Relaxed surfaces of BaMgO2 (R-3m)

Miller indices refer to the conventional cell with roughly a = 3.4 Å, c = 16.9 Å. A slab's termination, or an adsorbate's site, needn't be the most stable one. Unless it was free, the lattice is the bulk crystal's, which may come from another functional.

A (11-23) slab (14 Ba, 14 Mg and 28 O atoms), relaxed in r2SCAN with the first 18 atoms held:
56
Lattice="7.8129 0 0 0.3147 9.1856 0 0 0 27.2914" pbc="T T F"
Ba 2.564 3.369 12.004
Ba 6.628 7.961 12.004
O 5.121 2.905 12.501
O 1.372 7.498 12.501
Mg 7.22 2.067 12.825
Mg 3.471 6.66 12.825
O 1.507 1.23 13.148
O 5.571 5.823 13.148
Ba 4.064 0.766 13.646
Ba 0.315 5.359 13.646
O 6.621 0.302 14.143
O 2.872 4.895 14.143
Mg 4.971 4.058 14.466
Mg 1.222 8.651 14.466
O 7.07 3.221 14.79
O 3.321 7.813 14.79
Ba 1.814 2.757 15.287
Ba 5.878 7.349 15.287
O 4.763 1.393 7.494
Ba 6.739 8.744 7.508
Ba 2.218 0.807 7.798
Mg 6.053 2.765 7.848
O 7.684 1.783 7.95
O 2.458 7.747 8.871
O 5.88 7.754 9.446
O 6.039 3.567 9.548
Mg 7.874 2.388 9.987
Ba 1.163 6.043 9.963
Mg 4.043 7.265 9.994
O 2.046 1.693 10.114
Ba 4.756 1.292 10.195
O 3.481 5.611 10.951
O 7.255 0.917 11.128
Mg 5.761 4.384 11.385
Mg 1.557 0.126 11.497
O 7.855 3.855 11.559
O 3.921 8.456 11.617
O 4.336 2.27 15.732
O 0.772 6.855 15.675
Mg 2.821 5.999 15.795
Mg 6.431 1.741 15.906
O 4.936 5.208 16.163
O 0.897 0.515 16.34
Ba 7.436 4.833 17.096
O 2.332 4.432 17.178
Ba 3.215 0.082 17.329
Mg 4.317 3.737 17.304
Mg 0.65 8.046 17.297
O 6.153 2.558 17.744
O 6.626 7.557 17.846
O 2.235 7.564 18.421
O 4.508 4.342 19.342
Mg 6.138 3.361 19.443
Ba 2.161 5.318 19.493
O 7.428 4.733 19.798
Ba 5.767 6.566 19.783

A (11-23) slab (7 Ba, 7 Mg and 14 O atoms), relaxed in r2SCAN with the first 10 atoms held:
28
Lattice="5.9287 0 0 -0.9881 6.0525 0 0 0 26.968" pbc="T T F"
O 2.964 2.429 11.507
Ba 4.941 4.117 12.004
O 0.988 5.804 12.501
Mg 3.952 0.848 12.825
O 0 1.945 13.148
Ba 1.976 3.633 13.646
O 3.952 5.32 14.143
Mg 0.988 0.364 14.466
O 2.964 1.461 14.79
Ba 4.941 3.149 15.287
Ba 5.06 4.097 7.574
O 0.486 5.854 8.509
Mg 1.576 1.675 8.648
O 3.211 2.696 8.562
O 0.158 2.682 9.571
Mg 4.289 1.842 10.008
Ba 2.027 4.67 10.072
O 4.948 0.258 10.95
Mg 0.943 1.192 11.64
O 0.92 4.857 15.467
Mg 4.069 0.042 15.883
O 0.141 0.959 16.32
O 3.478 4.373 16.935
Mg 0.553 5.811 17.127
O 3.147 0.795 17.613
Ba 1.686 2.837 17.579
O 0.221 4.718 18.689
Ba 3.832 5.604 18.943

A (01-15) slab (14 Ba, 14 Mg and 28 O atoms), relaxed in r2SCAN with the first 26 atoms held:
56
Lattice="6.8459 0 0 1.7115 7.6232 0 0 0 31.6026" pbc="T T F"
Ba 1.711 3.781 12.415
Ba 5.134 3.781 12.415
O 1.711 1.16 12.78
O 5.134 1.16 12.78
Mg 3.423 6.632 13.544
Mg 6.846 6.632 13.544
O 3.423 4.48 14.308
O 6.846 4.48 14.308
Ba 3.423 1.86 14.673
Ba 6.846 1.86 14.673
O 1.711 6.862 15.037
O 5.134 6.862 15.037
Mg 1.711 4.711 15.801
Mg 5.134 4.711 15.801
O 1.711 2.559 16.565
O 5.134 2.559 16.565
Ba 3.423 7.562 16.93
Ba 6.846 7.562 16.93
O 3.423 4.941 17.295
O 6.846 4.941 17.295
Mg 3.423 2.789 18.059
Mg 6.846 2.789 18.059
O 3.423 0.638 18.823
O 6.846 0.638 18.823
Ba 1.711 5.64 19.188
Ba 5.134 5.64 19.188
Ba 7.08 2.805 7.052
O 1.314 1.013 8.29
O 5.255 3.947 8.407
O 1.672 4.204 8.473
Ba 3.478 5.805 8.732
Mg 1.768 2.447 9.546
Mg 5.072 2.386 9.633
Ba 6.85 5.695 9.882
O 5.055 0.474 10.009
O 3.372 2.629 10.689
O 6.872 2.661 10.674
Mg 3.6 0.69 11.524
Mg 6.627 0.709 11.466
O 5.146 6.343 12.047
O 1.645 6.365 12.015
O 1.778 3.056 19.587
O 5.123 3.078 19.556
Mg 1.931 1.089 20.137
Mg 4.957 1.108 20.079
O 3.397 6.76 20.929
O 6.897 6.792 20.913
O 3.502 1.324 21.594
Ba 3.418 3.726 21.721
Mg 5.197 7.035 21.969
Mg 1.655 6.974 22.057
Ba 6.791 3.616 22.871
O 1.751 5.217 23.13
O 5.014 5.474 23.196
O 0.398 0.785 23.313
Ba 3.189 6.616 24.551

A (21-34) slab (10 Ba, 10 Mg and 20 O atoms), relaxed in r2SCAN with the first 16 atoms held:
40
Lattice="6.1326 0 0 1.9105 8.8524 0 0 0 25.719" pbc="T T F"
Ba 0 0 11.232
Mg 4.022 4.426 11.232
O 3.257 6.576 11.155
O 4.786 2.276 11.309
O 2.302 0.827 12.24
Ba 0.955 3.103 12.317
Mg 4.977 7.529 12.317
O 5.741 5.379 12.394
O 3.257 3.929 13.325
Mg 4.022 1.779 13.402
Ba 1.911 6.205 13.402
O 6.696 8.481 13.479
O 4.213 7.032 14.41
Ba 0.955 0.456 14.487
Mg 4.977 4.882 14.487
O 5.741 2.732 14.564
Ba 6.329 8.588 7.592
O 2.686 5.727 8.147
O 3.873 2.018 8.153
Ba 6.419 2.56 8.519
Mg 3.424 3.968 8.562
O 2.382 8.755 8.782
Mg 3.635 7.124 9.251
O 5.062 4.501 9.416
Ba 6.965 5.872 9.854
O 5.407 8.175 9.859
O 2.265 3.362 10.108
Mg 3.272 1.505 10.312
Mg 5.726 7.803 15.407
O 6.734 5.946 15.611
O 3.591 1.133 15.86
Ba 2.034 3.436 15.865
O 3.937 4.808 16.303
Mg 5.363 2.185 16.468
O 0.484 0.553 16.937
Mg 5.574 5.34 17.157
Ba 2.579 6.748 17.2
O 6.312 3.581 17.572
O 5.126 7.29 17.566
Ba 2.669 0.72 18.127

A (11-26) slab (7 Ba, 7 Mg and 14 O atoms), relaxed in r2SCAN with the first 10 atoms held:
28
Lattice="5.9287 0 0 1.9762 6.7394 0 0 0 25.8074" pbc="T T F"
Ba 4.941 0.655 11.429
Mg 5.929 4.024 11.429
O 1.976 5.009 12.01
O 0.988 2.17 12.323
Mg 2.964 3.155 12.904
Ba 3.952 6.525 12.904
O 4.941 4.14 13.485
O 3.952 1.301 13.797
Mg 5.929 2.286 14.378
Ba 6.917 5.656 14.378
Ba 5.088 2.71 7.742
O 3.951 4.637 8.353
O 4.275 0.639 8.747
Mg 5.635 5.523 8.981
O 6.748 3.885 9.438
Ba 2.05 1.661 9.734
Mg 3.137 4.599 10.229
O 4.841 5.726 10.753
O 3.793 2.891 10.975
O 2.135 3.42 14.833
O 1.088 0.584 15.055
Mg 2.791 1.711 15.579
Ba 3.879 4.65 16.074
O 5.109 2.425 16.369
Mg 0.294 0.787 16.826
O 7.583 5.671 17.06
O 1.977 1.673 17.454
Ba 6.769 3.6 18.065
